Relaxed point defects in SrAl2S4 (Fddd)

Each is one defect in a periodic cell, named by the atoms that it adds and removes. Nearby atoms may have rearranged, and its site needn't be the most stable one. Unless it was free, the lattice is the bulk crystal's, which may come from another functional.

Y in place of one Sr atom (Al16S32Sr7Y, charge -3), relaxed in HSE06:
56
Lattice="-6.0877 10.275 0 -6.0877 -10.275 0 -6.0877 0 10.5216" pbc="T T T"
S -6.119 -7.135 0.035
S -5.832 3.734 0.033
Al -7.553 -5.416 0.063
Al -3.956 -4.054 0.064
S -6.144 -3.639 0.05
Al -8.024 4.094 0.075
Al -4.453 5.545 0.064
S -5.774 7.341 0.058
Al -10.843 -0.747 0.202
S -6.04 -0.016 1.646
S -9.061 -5.151 1.744
S -9.01 5.186 1.761
S -12.891 0.307 1.978
Y -10.452 1.322 2.17
Sr -7.379 7.778 2.632
Sr -7.575 -2.614 2.653
Sr -4.578 2.537 2.692
S -10.069 -1.207 2.93
S -6.062 -5.096 3.583
S -3.225 -0.057 3.664
S -6.033 5.162 3.67
Al -8.316 1.402 4.583
Al -10.259 -1.284 5.122
Al -7.039 -6.248 5.238
S -12.288 1.931 5.216
S -9.245 -6.72 5.307
S -6.011 -1.976 5.345
Al -13.826 0.295 5.258
S -6.006 1.626 5.272
Al -7.577 4.989 5.345
Al -11.128 6.229 5.282
S -8.959 6.794 5.278
Al -10.639 -4.941 5.371
S -12.481 -1.536 5.387
Al -4.678 -0.175 5.362
S -9.042 3.409 5.503
S -9.237 -3.263 5.558
S -9.123 0.085 6.437
S -12.15 -5.132 7.039
S -15.274 0.072 7
S -12.149 5.126 6.982
Sr -10.59 2.546 7.781
Sr -10.74 -7.748 7.93
Sr -13.641 -2.595 7.878
Sr -7.552 -2.46 7.944
S -12.068 -0.001 8.747
S -6.161 0.035 8.849
S -9.069 -5.151 8.871
S -9.052 5.152 8.908
S -14.81 -1.656 10.311
Al -13.57 0.174 10.425
S -9.367 1.612 10.387
S -9.192 -1.946 10.509
Al -10.635 -0.246 10.479
Al -7.183 1.127 10.514
S -14.951 1.967 10.493

Mn in place of one Al atom (Al15MnS32Sr8, charge +4, atomic moments summing to 3.3 μB), loosely relaxed in r2SCAN:
56
Lattice="-6.0877 10.275 0 -6.0877 -10.275 0 -6.0877 0 10.5216" pbc="T T T"
Al -4.028 -4.065 0.016
Al -11.139 -1.103 0.045
Al -7.559 0.29 0.023
S -5.883 3.626 0.035
Al -8.08 4.05 0.005
S -5.955 7.085 0.021
S -9.006 1.969 0.051
S -9.11 -5.162 1.667
S -12.189 0.015 1.714
S -6.052 -0.025 1.687
S -9.07 5.135 1.735
Sr -7.551 -2.577 2.583
Sr -4.553 2.515 2.585
Sr -10.654 2.578 2.629
Sr -7.659 7.778 2.582
S -6.098 -5.121 3.541
S -9.124 -0.052 3.561
S -3.106 0.003 3.586
S -5.985 5.151 3.624
S -12.394 -1.517 5.238
S -9.012 3.144 5.244
Al -7.641 4.871 5.245
S -8.945 6.69 5.235
S -9.348 -6.61 5.27
Al -7.067 -6.171 5.265
Mn -10.697 -4.936 5.267
S -9.434 -3.252 5.264
S -6.05 -1.999 5.268
Al -10.248 -1 5.251
Al -4.617 -0.292 5.27
Al -13.768 0.273 5.251
Al -8.106 1.062 5.266
S -5.928 1.537 5.296
S -12.372 1.999 5.254
Al -11.148 6.239 5.254
S -12.093 -5.134 6.889
S -15.265 0.004 6.937
S -9.156 -0.051 6.958
S -12.163 5.159 6.977
Sr -13.751 -2.514 7.888
Sr -10.647 2.587 7.85
Sr -10.606 -7.753 7.996
Sr -7.574 -2.587 7.96
S -9.108 -5.15 8.826
S -12.187 0.022 8.828
S -6.061 -0.022 8.842
S -9.07 5.138 8.774
S -12.251 -7.098 10.507
Al -13.714 -5.42 10.498
S -12.308 -3.622 10.475
S -9.217 -1.968 10.509
S -15.032 -1.518 10.515
Al -10.679 -0.295 10.495
Al -7.099 1.108 10.519
S -9.295 1.516 10.476
Al -10.556 5.422 10.47

Mn in place of one Al atom (Al15MnS32Sr8, charge +2, atomic moments summing to 2 μB), loosely relaxed in r2SCAN:
56
Lattice="-6.0877 10.275 0 -6.0877 -10.275 0 -6.0877 0 10.5216" pbc="T T T"
Al -7.646 -5.416 0.002
Al -4.055 -4.058 0.01
S -6.249 -3.629 0.049
S -3.173 -1.975 0.016
Al -4.606 -0.265 0.016
Al -7.557 0.273 0.005
Al -1.016 1.088 0.009
S -3.207 1.522 0.01
S -6.196 -7.111 0.055
S -9.126 -5.14 1.706
S -12.164 -0.007 1.701
S -6.087 -0.007 1.713
S -9.123 5.124 1.714
Sr -7.564 7.719 2.507
Sr -7.708 -2.521 2.562
Sr -10.583 2.49 2.572
Sr -4.582 2.564 2.58
S -6.047 -5.015 3.641
S -9.146 -0.027 3.562
S -3.03 -0.017 3.556
S -6.111 5.158 3.566
S -12.388 -1.562 5.247
S -12.274 2.005 5.246
S -9.032 3.141 5.247
S -9.33 -6.663 5.271
Al -7.161 -6.257 5.265
Al -10.711 -4.847 5.269
S -9.238 -3.174 5.276
S -5.952 -1.976 5.279
Al -10.185 -1.123 5.259
Al -4.449 -0.208 5.271
Al -13.717 0.269 5.253
Al -8.141 1.058 5.265
S -5.94 1.474 5.275
Al -7.533 4.762 5.256
Mn -11.225 6.315 5.273
S -9.127 6.58 5.251
S -12.15 5.258 6.903
S -12.214 -5.132 6.958
S -15.184 0.004 6.968
S -9.168 -0.025 6.962
Sr -10.582 2.508 7.921
Sr -10.661 -7.709 7.969
Sr -13.641 -2.548 7.984
Sr -7.701 -2.499 7.989
S -9.116 -5.13 8.804
S -12.165 0.01 8.831
S -6.09 0.011 8.805
S -9.112 5.132 8.813
S -15.049 -1.514 10.505
Al -17.24 -1.083 10.499
S -15.085 1.975 10.518
S -11.996 3.625 10.455
Al -14.19 4.051 10.517
Al -10.595 5.409 10.509
S -12.041 7.109 10.474

Mn in place of one Al atom (Al15MnS32Sr8, atomic moments summing to 3.7 μB), relaxed in r2SCAN:
56
Lattice="-6.0877 10.275 0 -6.0877 -10.275 0 -6.0877 0 10.5216" pbc="T T T"
S -6.208 -7.101 0.01
Al -4.073 -4.053 0.014
S -6.263 -3.607 0.028
S -3.172 -1.973 0
S -8.959 -1.538 0.034
Al -11.147 -1.081 0.005
Al -7.572 0.252 0.016
Al -1.018 1.096 0
S -9.008 1.966 0.007
S -9.133 -5.133 1.695
S -12.179 0.009 1.707
S -6.074 -0.013 1.705
S -9.116 5.13 1.701
Sr -10.63 2.549 2.628
Sr -4.571 2.557 2.618
Sr -7.589 7.717 2.581
Sr -7.554 -2.59 2.709
S -6.056 5.143 3.52
S -6.068 -5.232 3.57
S -9.093 -0.01 3.562
S -3.062 -0.012 3.584
S -8.916 6.723 5.139
S -9.351 -6.687 5.247
Al -7.165 -6.276 5.23
Al -10.701 -4.864 5.246
S -12.331 -1.525 5.244
S -9.005 3.185 5.243
Al -7.572 4.906 5.191
S -9.246 -3.165 5.273
Al -10.144 -1.086 5.256
Al -4.513 -0.246 5.313
Al -13.731 0.255 5.258
Al -8.115 1.101 5.274
S -5.925 1.529 5.278
S -12.292 1.958 5.253
Mn -11.123 6.166 5.328
S -5.911 -1.976 5.453
S -12.208 -5.125 6.923
S -12.356 5.146 6.95
S -15.182 0.033 6.982
S -9.154 0.012 6.97
Sr -10.67 -7.697 7.919
Sr -13.706 -2.563 7.879
Sr -7.645 -2.547 7.919
Sr -10.668 2.576 7.853
S -9.173 -5.137 8.816
S -12.184 0.005 8.833
S -6.077 0.008 8.823
S -9.134 5.14 8.814
Al -13.741 -5.397 10.519
Al -10.692 -0.26 10.517
S -9.3 1.531 10.505
S -12.01 3.621 10.479
Al -14.208 4.049 10.506
Al -10.614 5.411 10.516
S -12.053 7.117 10.498

Mn in place of one Al atom (Al15MnS32Sr8, charge -2, atomic moments summing to 3.8 μB), loosely relaxed in r2SCAN:
56
Lattice="-6.0877 10.275 0 -6.0877 -10.275 0 -6.0877 0 10.5216" pbc="T T T"
Al -7.655 -5.384 0.049
Al -4.074 -4.035 0.017
S -6.264 -3.596 0.001
S -8.969 -1.539 0.023
Al -11.158 -1.094 0.012
Al -7.576 0.245 0.014
S -9.016 1.96 0.019
S -5.934 3.599 0.016
S -9.184 -5.108 1.69
S -12.195 0.006 1.701
S -6.07 0.009 1.698
S -9.124 5.134 1.706
Sr -10.701 2.626 2.673
Sr -4.539 2.594 2.656
Sr -7.657 7.695 2.672
Sr -7.461 -2.643 2.784
S -6.282 -5.285 3.385
S -9.112 0.015 3.551
S -3.048 0.03 3.576
S -6.048 5.155 3.56
Al -7.048 -6.211 5.248
S -12.318 -1.5 5.249
S -8.976 3.178 5.245
Al -7.576 4.942 5.248
Mn -11.225 6.103 5.219
S -8.909 6.701 5.245
S -9.284 -6.673 5.283
Al -10.672 -4.897 5.272
S -9.264 -3.158 5.283
S -5.962 -1.931 5.288
Al -10.128 -1.064 5.258
Al -4.548 -0.259 5.281
Al -13.724 0.284 5.257
Al -8.088 1.096 5.258
S -5.904 1.573 5.275
S -12.266 1.951 5.251
S -12.165 -5.137 6.961
S -15.194 0.045 6.96
S -9.127 0.018 6.967
S -12.315 5.017 7.085
Sr -13.75 -2.587 7.828
Sr -7.496 -2.647 7.789
Sr -10.702 2.621 7.817
Sr -10.633 -7.685 7.899
S -9.174 -5.131 8.837
S -12.187 0 8.831
S -6.062 0.002 8.818
S -9.12 5.125 8.84
S -12.306 -7.106 10.5
S -9.245 -1.966 10.512
Al -10.689 -0.263 10.513
Al -7.107 1.091 10.509
S -9.3 1.531 10.497
Al -14.212 4.045 10.512
Al -10.637 5.395 10.504
S -12.07 7.11 10.517

Mn in place of one Al atom (Al15MnS32Sr8, charge -4, atomic moments summing to 3.9 μB), loosely relaxed in r2SCAN:
56
Lattice="-6.0877 10.275 0 -6.0877 -10.275 0 -6.0877 0 10.5216" pbc="T T T"
Al -7.607 -5.52 0.011
S -9.007 -1.536 0.047
Al -1.024 1.07 0.022
S -6.122 -7.177 0.094
Al -11.242 -1.187 0.051
S -6.011 7.088 0.451
S -9.258 -5.047 1.425
S -9.125 5.078 1.617
S -12.23 0.012 1.744
S -6.107 0.017 1.655
Sr -4.496 2.659 2.541
Sr -7.566 -2.762 2.716
Sr -7.707 7.682 2.704
Sr -10.791 2.65 2.763
S -9.174 -0.045 3.513
S -3.104 -0.008 3.54
S -6.075 5.058 3.511
S -6.175 -5.221 3.645
S -8.947 6.56 5.109
S -9.28 -6.699 5.21
Al -10.686 -4.974 5.215
S -9.346 -3.18 5.206
S -6.086 -1.919 5.174
Al -10.224 -1.106 5.216
Al -4.622 -0.299 5.219
Al -13.768 0.235 5.234
Al -8.105 1.001 5.208
S -5.936 1.551 5.215
S -12.374 1.915 5.213
S -8.974 3.084 5.17
Al -7.578 4.844 5.202
S -12.402 -1.574 5.269
Al -7.004 -5.989 5.706
Mn -11.291 6.096 5.698
S -12.172 -5.194 6.903
S -15.281 -0.028 6.911
S -9.18 -0.03 6.922
Sr -7.56 -2.653 7.737
Sr -10.797 2.58 7.653
Sr -10.645 -7.727 7.824
Sr -14.117 -2.801 7.803
S -10.927 6.836 8.045
S -9.174 -5.135 8.74
S -8.833 4.611 8.71
S -12.217 -0.069 8.787
S -6.119 -0.035 8.856
Al -10.651 5.567 9.953
S -11.997 3.683 10.261
Al -14.183 4.041 10.401
Al -10.172 -4.073 10.477
S -12.364 -3.671 10.49
S -9.296 -1.991 10.499
Al -10.727 -0.279 10.476
Al -13.687 0.219 10.476
S -9.314 1.49 10.477
S -15.082 1.962 10.463

Mn in place of one Al atom (Al15MnS32Sr8, charge -3, atomic moments summing to 4.4 μB), loosely relaxed in r2SCAN:
56
Lattice="-6.0877 10.275 0 -6.0877 -10.275 0 -6.0877 0 10.5216" pbc="T T T"
Al -7.614 -5.515 0.013
S -9.006 -1.541 0.046
Al -1.025 1.073 0.03
S -6.129 -7.173 0.093
Al -11.233 -1.173 0.067
S -6.022 7.095 0.411
S -9.27 -5.039 1.425
S -9.126 5.077 1.621
S -6.111 0.01 1.658
S -12.23 0.014 1.754
Sr -4.518 2.658 2.517
Sr -7.589 -2.726 2.673
Sr -10.76 2.629 2.724
Sr -7.698 7.689 2.685
S -9.167 -0.041 3.532
S -3.106 -0.008 3.547
S -6.074 5.073 3.511
S -6.191 -5.225 3.61
S -8.931 6.581 5.096
S -9.303 -6.723 5.194
Al -10.684 -4.963 5.214
S -6.103 -1.903 5.168
Al -10.197 -1.125 5.234
Al -4.625 -0.283 5.224
Al -13.771 0.23 5.237
Al -8.12 1.031 5.222
S -5.95 1.561 5.222
S -12.337 1.902 5.227
S -9.005 3.113 5.2
Al -7.569 4.848 5.204
S -9.299 -3.201 5.25
S -12.383 -1.567 5.266
Al -7.048 -6.132 5.555
Mn -11.264 6.142 5.638
S -12.166 -5.188 6.903
S -15.281 -0.023 6.913
S -9.168 -0.03 6.936
Sr -10.768 2.515 7.732
Sr -10.662 -7.725 7.846
Sr -14.106 -2.791 7.809
Sr -7.566 -2.574 7.878
S -10.949 6.805 8.001
S -9.158 -5.134 8.74
S -8.841 4.619 8.708
S -12.22 -0.08 8.788
S -6.103 -0.026 8.865
Al -10.65 5.565 9.951
S -11.998 3.686 10.257
Al -14.186 4.035 10.411
Al -10.174 -4.081 10.477
S -12.365 -3.673 10.482
S -9.295 -1.996 10.506
Al -10.733 -0.29 10.481
Al -13.689 0.22 10.479
S -9.317 1.482 10.473
S -15.088 1.96 10.472

Mn in place of one Al atom (Al15MnS32Sr8, charge -1, atomic moments summing to 4.5 μB), loosely relaxed in r2SCAN:
56
Lattice="-6.0877 10.275 0 -6.0877 -10.275 0 -6.0877 0 10.5216" pbc="T T T"
Al -7.658 -5.396 0.023
Al -4.072 -4.042 0.014
S -6.265 -3.605 0.017
S -8.965 -1.535 0.027
Al -11.156 -1.09 0.01
Al -7.576 0.255 0.014
S -9.016 1.968 0.023
S -5.93 3.604 0.009
Al -8.122 4.05 0.001
S -9.168 -5.121 1.689
S -12.192 0.004 1.704
S -6.073 -0.004 1.694
S -9.128 5.139 1.712
Sr -4.551 2.574 2.641
Sr -7.614 7.696 2.639
Sr -7.552 -2.599 2.718
Sr -10.687 2.6 2.657
S -6.219 -5.248 3.473
S -9.106 0.015 3.554
S -3.061 -0.005 3.57
S -6.045 5.138 3.556
S -12.311 -1.508 5.248
S -12.297 1.948 5.244
S -8.99 3.187 5.246
Mn -11.126 6.181 5.244
S -8.832 6.719 5.246
S -9.317 -6.688 5.277
Al -7.116 -6.237 5.259
Al -10.679 -4.886 5.272
S -9.255 -3.161 5.277
S -6.019 -1.892 5.28
Al -10.127 -1.068 5.259
Al -4.561 -0.246 5.272
Al -13.739 0.255 5.254
Al -8.097 1.105 5.265
S -5.914 1.583 5.275
Al -7.548 4.911 5.253
S -12.157 -5.152 6.969
S -15.215 0.009 6.955
S -9.124 0.012 6.97
S -12.28 5.034 7.031
Sr -7.557 -2.611 7.838
Sr -10.688 2.597 7.833
Sr -10.643 -7.703 7.912
Sr -13.705 -2.582 7.858
S -9.163 -5.136 8.833
S -12.193 0.007 8.827
S -6.072 -0.003 8.819
S -9.126 5.129 8.828
S -12.304 -7.107 10.514
S -9.251 -1.969 10.502
Al -10.691 -0.26 10.508
Al -7.11 1.089 10.512
S -9.302 1.532 10.499
Al -10.63 5.398 10.505
S -12.065 7.11 10.508

Mn in place of one Al atom (Al15MnS32Sr8, charge +1, atomic moments summing to 2.9 μB), loosely relaxed in r2SCAN:
56
Lattice="-6.0877 10.275 0 -6.0877 -10.275 0 -6.0877 0 10.5216" pbc="T T T"
Al -4.042 -4.053 0.009
S -8.951 -1.525 0.012
Al -11.142 -1.086 0.015
Al -7.561 0.267 0.01
S -9 1.973 0.029
S -5.903 3.617 0.005
Al -8.097 4.047 0.003
S -5.949 7.108 0.022
S -9.124 -5.138 1.688
S -12.185 0.008 1.706
S -6.064 -0.01 1.691
S -9.094 5.136 1.721
Sr -7.559 -2.572 2.599
Sr -4.549 2.541 2.588
Sr -10.661 2.552 2.608
Sr -7.639 7.754 2.583
S -6.068 -5.119 3.542
S -9.117 -0.053 3.555
S -3.065 0.007 3.565
S -6.115 5.096 3.646
S -12.349 -1.538 5.245
S -12.354 1.996 5.244
S -9.071 3.101 5.248
S -8.972 6.69 5.245
S -9.307 -6.512 5.268
Al -7.063 -6.174 5.259
Mn -10.73 -4.815 5.272
S -9.198 -3.224 5.264
S -5.985 -1.952 5.274
Al -10.16 -1.112 5.253
Al -4.545 -0.246 5.268
Al -13.747 0.255 5.251
Al -8.103 1.039 5.264
S -5.923 1.551 5.274
Al -7.708 4.838 5.252
Al -11.164 6.26 5.256
S -12.225 -5.189 6.877
S -9.138 -0.06 6.963
S -15.219 0.021 6.954
S -12.145 5.157 6.973
Sr -7.567 -2.574 7.946
Sr -13.729 -2.529 7.908
Sr -10.667 2.548 7.88
Sr -10.635 -7.737 7.959
S -9.129 -5.146 8.821
S -12.185 0.005 8.819
S -6.064 -0.012 8.818
S -9.103 5.125 8.805
S -12.284 -7.112 10.51
Al -13.726 -5.407 10.517
S -12.324 -3.621 10.492
S -9.242 -1.971 10.51
Al -10.686 -0.266 10.502
Al -7.102 1.084 10.508
S -9.292 1.525 10.49
Al -10.591 5.405 10.504

Mn in place of one Al atom (Al15MnS32Sr8, charge +3, atomic moments summing to 4.3 μB), loosely relaxed in r2SCAN:
56
Lattice="-6.0877 10.275 0 -6.0877 -10.275 0 -6.0877 0 10.5216" pbc="T T T"
Al -4.049 -4.027 0.039
S -6.242 -3.606 0.015
S -3.15 -1.955 0.009
S -8.971 -1.507 0.022
Al -4.605 -0.272 0.032
Al -7.577 0.278 0.074
S -8.981 2.006 0.092
Al -8.091 4.087 0.085
S -9.116 -5.098 1.64
S -12.223 0 1.642
S -6.064 -0.01 1.76
S -9.151 5.176 1.783
Sr -10.742 2.515 2.49
Sr -4.488 2.641 2.475
Sr -7.567 7.729 2.512
Sr -7.647 -2.577 2.568
S -9.233 0.001 3.545
S -6.232 -5.279 3.589
S -2.999 0.176 3.555
S -6.008 5.116 3.568
Al -7.251 -6.431 5.247
S -9.068 3.368 5.242
Mn -10.769 5.177 5.207
S -9.416 -6.745 5.278
Al -10.602 -4.81 5.273
S -9.159 -3.124 5.272
S -5.465 -1.869 5.291
S -12.437 -1.637 5.25
Al -10.244 -1.134 5.253
Al -4.39 0.17 5.288
Al -13.67 0.26 5.26
Al -8.379 1.11 5.258
S -6.175 1.706 5.272
S -12.198 1.913 5.254
Al -6.921 4.018 5.263
S -9.834 7.345 5.374
S -12.28 5.046 6.857
S -12.113 -5.165 6.967
S -9.256 0.005 6.966
S -15.144 0.207 6.993
Sr -13.662 -2.519 7.992
Sr -7.662 -2.542 7.978
Sr -10.742 2.526 7.991
Sr -10.574 -7.626 8.089
S -6.065 0.008 8.746
S -9.137 5.169 8.751
S -9.076 -5.11 8.872
S -12.204 0.007 8.885
Al -7.132 1.089 10.45
S -12.325 -7.105 10.496
Al -13.735 -5.381 10.457
Al -17.247 -1.077 10.476
S -9.313 1.523 10.47
S -11.995 3.657 10.507
Al -10.603 5.448 10.469
S -12.063 7.126 10.472

Mn in place of one Al atom (Al15MnS32Sr8, charge +2, atomic moments summing to 2.3 μB), relaxed in HSE06:
56
Lattice="-6.0877 10.275 0 -6.0877 -10.275 0 -6.0877 0 10.5216" pbc="T T T"
Al -4.035 -4.058 0.008
S -8.944 -1.512 0.013
Al -11.135 -1.081 0.036
Al -7.556 0.283 0.005
S -8.991 1.985 0.046
Al -8.074 4.053 0.003
S -5.943 7.113 0.041
S -9.111 -5.143 1.684
S -12.184 0.018 1.716
S -6.056 -0.02 1.675
S -9.064 5.145 1.722
Sr -7.552 -2.56 2.535
Sr -4.537 2.496 2.531
Sr -10.652 2.567 2.589
Sr -7.661 7.797 2.556
S -6.081 -5.115 3.547
S -9.113 -0.023 3.557
S -3.099 -0.015 3.573
S -6.052 5.107 3.645
S -12.369 -1.531 5.245
Al -10.231 -0.959 5.25
S -12.367 1.976 5.245
S -9.049 3.123 5.248
S -8.959 6.702 5.246
S -9.295 -6.646 5.267
Al -7.037 -6.184 5.257
Mn -10.67 -4.929 5.27
S -9.37 -3.208 5.273
S -6.055 -1.978 5.271
Al -4.591 -0.273 5.268
Al -13.787 0.251 5.251
Al -8.081 1.058 5.264
S -5.912 1.554 5.274
Al -7.698 4.858 5.25
Al -11.161 6.263 5.256
S -12.159 -5.18 6.872
S -15.254 -0.003 6.945
S -9.135 -0.033 6.959
S -12.16 5.161 6.967
Sr -13.751 -2.497 7.939
Sr -10.657 2.56 7.898
Sr -10.619 -7.789 8.017
Sr -7.557 -2.565 8.01
S -9.121 -5.154 8.824
S -12.191 0.019 8.81
S -6.064 -0.021 8.836
S -9.084 5.131 8.805
S -12.276 -7.122 10.511
Al -13.713 -5.42 10.518
S -12.317 -3.631 10.484
S -9.239 -1.977 10.504
Al -10.687 -0.279 10.479
Al -7.109 1.08 10.518
S -9.297 1.515 10.477
S -11.969 3.628 10.52
Al -10.576 5.42 10.505

Mn in place of one Al atom (Al15MnS32Sr8, charge +1, atomic moments summing to 3 μB), loosely relaxed in HSE06:
56
Lattice="-6.0877 10.275 0 -6.0877 -10.275 0 -6.0877 0 10.5216" pbc="T T T"
Al -4.046 -4.055 0.007
S -8.955 -1.522 0.014
Al -11.145 -1.086 0.019
Al -7.559 0.267 0.006
S -9 1.971 0.026
S -5.904 3.623 0.005
Al -8.099 4.048 0.003
S -5.952 7.106 0.021
S -9.125 -5.138 1.688
S -12.186 0.012 1.708
S -6.063 -0.007 1.688
S -9.094 5.139 1.718
Sr -7.56 -2.566 2.6
Sr -4.55 2.537 2.584
Sr -10.661 2.553 2.602
Sr -7.641 7.761 2.58
S -6.063 -5.117 3.544
S -9.113 -0.044 3.556
S -3.06 0.01 3.569
S -6.15 5.077 3.659
S -12.33 -1.548 5.244
S -12.355 1.993 5.244
S -9.092 3.084 5.247
S -8.974 6.693 5.244
S -9.297 -6.498 5.269
Al -7.056 -6.17 5.259
Mn -10.735 -4.774 5.273
S -9.149 -3.216 5.264
S -5.985 -1.948 5.274
Al -10.141 -1.119 5.252
Al -4.54 -0.25 5.268
Al -13.739 0.244 5.251
Al -8.093 1.037 5.265
S -5.915 1.551 5.275
Al -7.743 4.822 5.253
Al -11.163 6.265 5.257
S -12.259 -5.207 6.865
S -9.134 -0.053 6.961
S -15.216 0.025 6.95
S -12.141 5.161 6.972
Sr -7.566 -2.571 7.945
Sr -13.731 -2.522 7.911
Sr -10.668 2.551 7.884
Sr -10.638 -7.741 7.964
S -9.13 -5.146 8.821
S -12.181 0.011 8.818
S -6.063 -0.012 8.821
S -9.101 5.128 8.807
S -12.284 -7.116 10.511
Al -13.727 -5.415 10.52
S -12.329 -3.628 10.494
S -9.24 -1.976 10.509
Al -10.687 -0.275 10.5
Al -7.106 1.082 10.509
S -9.296 1.518 10.489
Al -10.59 5.409 10.504

Mn in place of one Al atom (Al15MnS32Sr8, atomic moments summing to 3.8 μB), relaxed in HSE06:
56
Lattice="-6.0877 10.275 0 -6.0877 -10.275 0 -6.0877 0 10.5216" pbc="T T T"
S -6.202 -7.119 0.012
Al -7.648 -5.418 0.003
Al -4.061 -4.047 0
Al -7.563 0.269 0.006
S -9.003 1.976 0.018
S -5.917 3.619 0.019
Al -8.11 4.058 0.004
S -9.13 -5.125 1.692
S -12.182 0 1.697
S -6.067 0.01 1.692
S -9.129 5.145 1.708
Sr -7.583 -2.553 2.632
Sr -10.666 2.569 2.615
Sr -7.625 7.734 2.599
Sr -4.554 2.608 2.674
S -9.111 0.027 3.505
S -6.101 -5.147 3.577
S -3.041 0.025 3.571
S -6.14 5.234 3.603
S -9.173 -3.149 5.15
S -12.322 -1.531 5.241
Al -10.122 -1.101 5.189
Al -8.104 1.078 5.232
S -12.276 1.959 5.249
S -9.062 3.133 5.208
Al -7.656 4.848 5.222
Al -7.088 -6.237 5.301
S -5.961 -1.961 5.262
Al -4.518 -0.261 5.266
Al -13.723 0.262 5.265
S -5.914 1.527 5.27
Al -11.163 6.234 5.264
S -8.978 6.678 5.255
S -9.263 -6.661 5.415
Mn -10.716 -4.827 5.36
S -12.301 -5.334 6.946
S -9.14 -0.02 6.923
S -15.203 -0.015 6.958
S -12.141 5.146 6.984
Sr -10.632 -7.742 7.937
Sr -13.698 -2.574 7.882
Sr -7.61 -2.57 7.863
Sr -10.644 2.556 7.867
S -9.137 -5.13 8.82
S -12.178 0.008 8.825
S -6.085 -0.01 8.813
S -9.118 5.126 8.824
S -12.343 -3.623 10.507
S -9.248 -1.969 10.498
S -15.048 -1.522 10.519
Al -17.242 -1.093 10.519
Al -10.687 -0.26 10.513
Al -7.111 1.082 10.513
S -9.299 1.532 10.512
Al -10.608 5.406 10.515
S -12.055 7.107 10.501

Mn in place of one Al atom (Al15MnS32Sr8, charge -1, atomic moments summing to 4.5 μB), relaxed in HSE06:
56
Lattice="-6.0877 10.275 0 -6.0877 -10.275 0 -6.0877 0 10.5216" pbc="T T T"
S -6.216 -7.102 0.022
S -6.275 -3.601 0.017
S -8.966 -1.522 0.013
Al -4.604 -0.259 -0.001
Al -7.573 0.27 0.006
S -3.214 1.533 0.001
Al -4.548 5.402 0.01
S -9.145 -5.115 1.697
S -12.186 0 1.699
S -6.08 0.007 1.694
S -9.173 5.139 1.678
Sr -10.644 2.571 2.63
Sr -7.59 7.644 2.623
Sr -7.615 -2.558 2.703
Sr -4.569 2.615 2.69
S -9.112 0.04 3.544
S -6.21 5.063 3.488
S -6.094 -5.157 3.562
S -3.023 -0.022 3.561
S -12.311 -1.521 5.241
Al -13.707 0.275 5.249
S -12.217 1.938 5.244
S -9.043 3.172 5.245
S -8.972 6.659 5.242
S -9.235 -6.782 5.276
Al -7.099 -6.281 5.262
Mn -10.693 -4.848 5.275
S -9.13 -3.078 5.273
S -5.924 -1.961 5.276
Al -10.103 -1.086 5.255
Al -4.489 -0.261 5.268
Al -8.118 1.117 5.262
S -5.917 1.51 5.275
Al -7.566 4.856 5.254
Al -11.153 6.218 5.255
S -12.324 -5.228 7.04
S -15.177 -0.007 6.955
S -9.133 0.039 6.973
S -12.166 5.124 6.954
Sr -7.616 -2.552 7.843
Sr -10.659 -7.657 7.86
Sr -13.675 -2.62 7.859
Sr -10.641 2.578 7.861
S -9.137 -5.12 8.805
S -12.181 0.006 8.832
S -6.074 0.013 8.815
S -9.161 5.14 8.841
Al -13.752 -5.396 10.517
Al -10.174 -4.042 10.501
S -9.255 -1.97 10.5
Al -17.245 -1.083 10.518
Al -7.109 1.094 10.517
S -15.107 1.975 10.516
S -12.024 3.61 10.502
Al -14.214 4.059 10.514
S -12.066 7.117 10.499

Mn in place of one Al atom (Al15MnS32Sr8, charge -2, atomic moments summing to 4.3 μB), relaxed in HSE06:
56
Lattice="-6.0877 10.275 0 -6.0877 -10.275 0 -6.0877 0 10.5216" pbc="T T T"
S -6.223 -7.113 0.035
S -6.274 -3.62 0.012
S -3.159 -1.955 0.031
S -3.211 1.548 0.004
S -9.029 1.965 0.002
S -5.928 3.605 0.017
Al -4.554 5.412 0.013
S -9.183 5.151 1.646
S -9.139 -5.109 1.69
S -12.177 -0.012 1.679
S -6.081 0.035 1.683
Sr -7.568 -2.539 2.627
Sr -10.655 2.567 2.625
Sr -7.584 7.62 2.636
Sr -4.57 2.696 2.763
S -9.124 0.025 3.539
S -3.044 0.009 3.546
S -6.084 -5.153 3.579
S -6.132 5.148 3.611
S -9.053 -3.094 5.088
S -12.316 -1.501 5.165
Al -13.714 0.285 5.222
Al -8.124 1.098 5.238
S -12.247 1.965 5.237
S -9.068 3.145 5.19
S -9.27 -6.689 5.345
Al -7.127 -6.252 5.282
S -5.919 -1.969 5.265
Al -10.095 -1.157 5.272
Al -4.485 -0.274 5.265
S -5.917 1.497 5.276
Al -7.57 4.809 5.261
Al -11.139 6.22 5.274
S -8.952 6.636 5.264
Mn -10.718 -4.652 5.628
S -15.158 -0.03 6.938
S -9.15 0.039 6.954
S -12.172 5.141 6.969
S -12.444 -5.417 7.124
Sr -13.391 -2.661 7.804
Sr -7.817 -2.579 7.791
Sr -10.643 -7.708 7.862
Sr -10.641 2.594 7.851
S -9.127 -5.157 8.791
S -12.169 0.033 8.827
S -6.099 -0.007 8.8
S -9.181 5.148 8.841
Al -10.17 -4.018 10.428
Al -13.764 -5.407 10.498
S -15.046 -1.531 10.491
Al -17.243 -1.099 10.49
Al -10.685 -0.244 10.517
Al -13.666 0.264 10.513
Al -7.109 1.083 10.507
Al -14.21 4.046 10.516
S -12.086 7.114 10.492
